Relaxed crystal structures

Ba4Sc3O10 (I4/mmm), relaxed in r2SCAN:
{"group": "I4/mmm", "cell": {"a": 4.181, "c": 29.993}, "sites": [["Ba", "4e", 0, 0, 0.2984], ["Ba", "4e", 0, 0, 0.4311], ["Sc", "2a", 0, 0, 0], ["Sc", "4e", 0, 0, 0.1392], ["O", "4c", 0, 0.5, 0], ["O", "4e", 0, 0, 0.0698], ["O", "4e", 0, 0, 0.2098], ["O", "8g", 0, 0.5, 0.1392]]}

BaOsO3 (Pm-3m), no spin, relaxed in r2SCAN:
{"group": "Pm-3m", "cell": {"a": 4.014}, "sites": [["Ba", "1a", 0, 0, 0], ["Os", "1b", 0.5, 0.5, 0.5], ["O", "3c", 0, 0.5, 0.5]]}

Ba3Os5O15 (P4/mbm), relaxed in r2SCAN:
{"group": "P4/mbm", "cell": {"a": 12.448, "c": 3.847}, "sites": [["Ba", "2a", 0, 0, 0], ["Ba", "4g", 0.173, 0.673, 0], ["Os", "2c", 0, 0.5, 0.5], ["Os", "8j", 0.073, 0.2155, 0.5], ["O", "2d", 0, 0.5, 0], ["O", "4h", 0.2843, 0.7843, 0.5], ["O", "8i", 0.0761, 0.2124, 0], ["O", "8j", 0.345, 0.009, 0.5], ["O", "8j", 0.1449, 0.0711, 0.5]]}

Ba3Os5O15 (P4/mbm), relaxed in PBEsol:
{"group": "P4/mbm", "cell": {"a": 12.389, "c": 3.8}, "sites": [["Ba", "2a", 0, 0, 0], ["Ba", "4g", 0.1739, 0.6739, 0], ["Os", "2c", 0, 0.5, 0.5], ["Os", "8j", 0.0715, 0.2162, 0.5], ["O", "2d", 0, 0.5, 0], ["O", "4h", 0.2918, 0.7918, 0.5], ["O", "8i", 0.0737, 0.2131, 0], ["O", "8j", 0.3434, 0.0151, 0.5], ["O", "8j", 0.1437, 0.0707, 0.5]]}

BaOs2O6 (Fm-3m), relaxed in r2SCAN:
{"group": "Fm-3m", "cell": {"a": 7.781}, "sites": [["Ba", "4a", 0, 0, 0], ["Os", "8c", 0.25, 0.25, 0.25], ["O", "24d", 0, 0.25, 0.25]]}

BaOs2O6 (P4/mmm), relaxed in r2SCAN:
{"group": "P4/mmm", "cell": {"a": 3.896, "c": 7.811}, "sites": [["Ba", "1a", 0, 0, 0], ["Os", "2h", 0.5, 0.5, 0.2653], ["O", "1c", 0.5, 0.5, 0], ["O", "1d", 0.5, 0.5, 0.5], ["O", "4i", 0, 0.5, 0.2485]]}

BaOs2O6 (P4/m), relaxed in r2SCAN:
{"group": "P4/m", "cell": {"a": 12.34, "c": 3.82}, "sites": [["Ba", "1a", 0, 0, 0], ["Ba", "4j", 0.1821, 0.67, 0], ["Os", "2f", 0, 0.5, 0.5], ["Os", "4k", 0.0734, 0.2175, 0.5], ["Os", "4k", 0.5672, 0.2911, 0.5], ["O", "2e", 0, 0.5, 0], ["O", "4k", 0.29, 0.7858, 0.5], ["O", "4j", 0.0762, 0.2131, 0], ["O", "4j", 0.5708, 0.2892, 0], ["O", "4k", 0.3439, 0.0116, 0.5], ["O", "4k", 0.8424, 0.4881, 0.5], ["O", "4k", 0.1449, 0.071, 0.5], ["O", "4k", 0.6452, 0.426, 0.5]]}

BaRu2O5 (Cmmm), relaxed in r2SCAN:
{"group": "Cmmm", "cell": {"a": 4.067, "b": 12.853, "c": 3.785}, "sites": [["Ba", "2c", 0.5, 0, 0.5], ["Ru", "4i", 0, 0.1617, 0], ["O", "2a", 0, 0, 0], ["O", "4j", 0, 0.157, 0.5], ["O", "4i", 0, 0.3182, 0]]}

Ba3Os4O12 (Im-3m), relaxed in r2SCAN:
{"group": "Im-3m", "cell": {"a": 7.933}, "sites": [["Ba", "6b", 0, 0.5, 0.5], ["Os", "8c", 0.25, 0.25, 0.25], ["O", "24h", 0, 0.2539, 0.2539]]}

Ba3Ir5O15 (P4/mbm), relaxed in r2SCAN:
{"group": "P4/mbm", "cell": {"a": 12.504, "c": 3.793}, "sites": [["Ba", "2a", 0, 0, 0], ["Ba", "4g", 0.1767, 0.6767, 0], ["Ir", "2c", 0, 0.5, 0.5], ["Ir", "8j", 0.0708, 0.2203, 0.5], ["O", "2d", 0, 0.5, 0], ["O", "4h", 0.2845, 0.7845, 0.5], ["O", "8i", 0.0731, 0.2166, 0], ["O", "8j", 0.3446, 0.0188, 0.5], ["O", "8j", 0.1451, 0.0735, 0.5]]}

BaIr2O6 (P4/m), relaxed in r2SCAN:
{"group": "P4/m", "cell": {"a": 12.418, "c": 3.777}, "sites": [["Ba", "1a", 0, 0, 0], ["Ba", "4j", 0.1837, 0.6718, 0], ["Ir", "2f", 0, 0.5, 0.5], ["Ir", "4k", 0.0717, 0.2211, 0.5], ["Ir", "4k", 0.5668, 0.2883, 0.5], ["O", "2e", 0, 0.5, 0], ["O", "4k", 0.2869, 0.7836, 0.5], ["O", "4j", 0.0742, 0.217, 0], ["O", "4j", 0.5701, 0.2877, 0], ["O", "4k", 0.3443, 0.0197, 0.5], ["O", "4k", 0.8435, 0.4831, 0.5], ["O", "4k", 0.1443, 0.0724, 0.5], ["O", "4k", 0.6565, 0.4185, 0.5]]}

BaOsO3 (Pm-3m), relaxed in PBEsol:
{"group": "Pm-3m", "cell": {"a": 3.986}, "sites": [["Ba", "1a", 0, 0, 0], ["Os", "1b", 0.5, 0.5, 0.5], ["O", "3c", 0, 0.5, 0.5]]}

BaOsO3 (P63/mmc), relaxed in r2SCAN:
{"group": "P6_3/mmc", "cell": {"a": 5.755, "c": 9.547}, "sites": [["Ba", "2a", 0, 0, 0], ["Ba", "2c", "1/3", "2/3", 0.25], ["Os", "4f", "1/3", "2/3", 0.6187], ["O", "6g", 0.5, 0, 0], ["O", "6h", 0.8251, 0.6502, 0.25]]}

BaOsO3 (P63/mmc), relaxed in PBEsol:
{"group": "P6_3/mmc", "cell": {"a": 5.683, "c": 9.58}, "sites": [["Ba", "2a", 0, 0, 0], ["Ba", "2c", "1/3", "2/3", 0.25], ["Os", "4f", "1/3", "2/3", 0.6168], ["O", "6g", 0.5, 0, 0], ["O", "6h", 0.8243, 0.6486, 0.25]]}

BaOsO3 (P63/mmc), relaxed in r2SCAN:
{"group": "P6_3/mmc", "cell": {"a": 5.739, "c": 14.13}, "sites": [["Ba", "2b", 0, 0, 0.25], ["Ba", "4f", "1/3", "2/3", 0.0911], ["Os", "2a", 0, 0, 0], ["Os", "4f", "1/3", "2/3", 0.839], ["O", "6h", 0.5081, 0.0162, 0.25], ["O", "12k", 0.8349, 0.6698, 0.0799]]}
